Relaxed structures from a DFT study of an adlayer of C6H6 on Mo/Si-terminated tetragonal MoSi2(110)

They can include metastable forms and reference structures, such as a clean host or a free molecule. Learned potentials proposed many of the starting structures, and made any amorphous part.

A slab (C24H24Mo28Si56), relaxed in rev-vdW-DF2 with the first 42 atoms held:
132
Lattice="12.0174 0 0 -6.0044 10.4182 0 0 0 25" pbc="T T F"
Si 10.746 0.245 6
Mo 8.155 0.744 6
Si 5.564 1.243 6
Si 3.021 1.733 6
Mo 0.43 2.232 6
Si 9.857 2.732 6
Si 7.314 3.222 6
Mo 4.723 3.721 6
Si 2.132 4.22 6
Si -0.411 4.71 6
Mo -3.002 5.209 6
Si 6.424 5.708 6
Si 3.881 6.198 6
Mo 1.29 6.697 6
Si -1.301 7.197 6
Si -3.844 7.686 6
Mo 5.583 8.186 6
Si 2.992 8.685 6
Si 0.449 9.175 6
Mo -2.142 9.674 6
Si -4.733 10.173 6
Mo 0 0 8.274
Si 9.426 0.499 8.274
Si 6.884 0.989 8.274
Mo 4.293 1.488 8.274
Si 1.702 1.988 8.274
Si -0.841 2.477 8.274
Mo 8.585 2.977 8.274
Si 5.994 3.476 8.274
Si 3.451 3.966 8.274
Mo 0.86 4.465 8.274
Si -1.731 4.964 8.274
Si 7.744 5.454 8.274
Mo 5.153 5.953 8.274
Si 2.562 6.452 8.274
Si 0.019 6.942 8.274
Mo -2.572 7.441 8.274
Si 6.854 7.941 8.274
Si 4.312 8.431 8.274
Mo 1.721 8.93 8.274
Si -0.871 9.429 8.274
Si -3.413 9.919 8.274
Mo 8.159 0.754 10.526
Mo 0.429 2.233 10.542
Mo 4.716 3.713 10.521
Mo 9.012 5.197 10.52
Mo 1.288 6.686 10.514
Mo 5.587 8.196 10.516
Mo -2.138 9.687 10.519
Si 10.747 0.243 10.582
Si 5.568 1.244 10.565
Si 3.019 1.735 10.568
Si 9.856 2.732 10.568
Si 7.31 3.222 10.573
Si 2.13 4.221 10.58
Si -0.412 4.71 10.58
Si 6.424 5.71 10.562
Si 3.881 6.2 10.559
Si -1.3 7.196 10.556
Si -3.844 7.688 10.562
Si 2.992 8.683 10.559
Si 0.45 9.173 10.562
Si -4.732 10.172 10.577
Mo 4.301 1.489 12.744
Mo 5.153 5.963 12.709
Mo -2.569 7.444 12.702
Mo 1.722 8.918 12.711
Si 9.388 0.481 12.821
Si 6.902 0.955 12.814
Si 1.687 1.995 12.81
Si -0.833 2.472 12.805
Mo 8.577 2.981 12.754
Si 5.962 3.504 12.805
Si 3.481 3.988 12.817
Mo 0.854 4.482 12.79
Si -1.761 4.987 12.807
Si 7.766 5.479 12.817
Si 2.544 6.474 12.808
Si 0.042 6.965 12.804
Si 6.835 7.914 12.825
Si 4.33 8.411 12.796
Si -0.892 9.412 12.816
Si -3.385 9.898 12.804
Mo 6.019 10.405 12.778
H 3.857 1.366 14.833
H 7.753 2.849 14.773
H 11.327 0.92 15.353
H -0.571 3.851 15.413
H 1.905 3.502 15.471
C 0.101 4.701 15.544
H 1.775 0.708 15.569
C 1.494 4.506 15.588
C 5.762 10.372 15.614
C 4.59 1.451 15.675
C 8.402 3.02 15.665
H -1.01 9.754 15.705
H 8.949 0.948 15.795
H 4.368 3.586 15.846
H 7.903 5.112 15.794
H -1.51 6.119 15.838
H 3.855 9.369 15.83
C -4.864 10.258 15.755
C -0.43 5.967 15.875
C 4.938 9.284 15.947
H 3.416 5.423 16.008
C 2.335 5.573 15.972
C 5.144 0.29 16.218
C 0.408 7.005 16.248
C -4.302 9.059 16.215
C 9.008 1.926 16.279
C 4.777 2.683 16.301
C 8.397 4.27 16.286
C 1.799 6.808 16.3
H -3.219 8.976 16.328
C 5.499 8.097 16.405
H -0.013 7.978 16.504
C 6.89 7.986 16.534
H 2.452 7.628 16.602
H 4.861 7.247 16.655
H 7.326 7.053 16.898
C 5.885 0.367 17.397
C 9.652 2.088 17.508
C 5.509 2.754 17.486
C 9.02 4.426 17.524
H 0.325 9.883 17.825
H 10.145 1.236 17.982
C 6.061 1.596 18.036
H 5.661 3.718 17.976
H -2.993 5.4 18.018
C 9.657 3.338 18.129
H 6.645 1.654 18.956
H -1.857 3.468 19.089
